Relaxed crystal structures

CoNi7Si8 (Pm), relaxed in r2SCAN:
{"group": "Pm", "cell": {"a": 5.115, "b": 6.6, "c": 5.608, "beta": 90.08}, "sites": [["Co", "1a", 0, 0, 0], ["Ni", "1b", 0.001, 0.5, -0.004], ["Ni", "1a", 0.4998, 0, 0.1189], ["Ni", "1b", 0.4997, 0.5, 0.1177], ["Ni", "2c", 0.0148, 0.253, 0.6176], ["Ni", "2c", 0.5142, 0.2466, 0.4981], ["Si", "1a", 0.3205, 0, 0.7303], ["Si", "1b", 0.3324, 0.5, 0.7265], ["Si", "1a", 0.8332, 0, 0.3851], ["Si", "1b", 0.8262, 0.5, 0.3876], ["Si", "2c", 0.1843, 0.2481, 0.2253], ["Si", "2c", 0.6912, 0.247, 0.8905]]}

CoNiSi4 (Fd-3m), relaxed in r2SCAN:
{"group": "Fd-3m", "origin": 2, "cell": {"a": 10.658}, "sites": [["Co", "16c", 0, 0, 0], ["Ni", "16d", 0.5, 0.5, 0.5], ["Si", "8a", 0.125, 0.125, 0.125], ["Si", "8b", 0.375, 0.375, 0.375], ["Si", "48f", 0.3713, 0.125, 0.125]]}
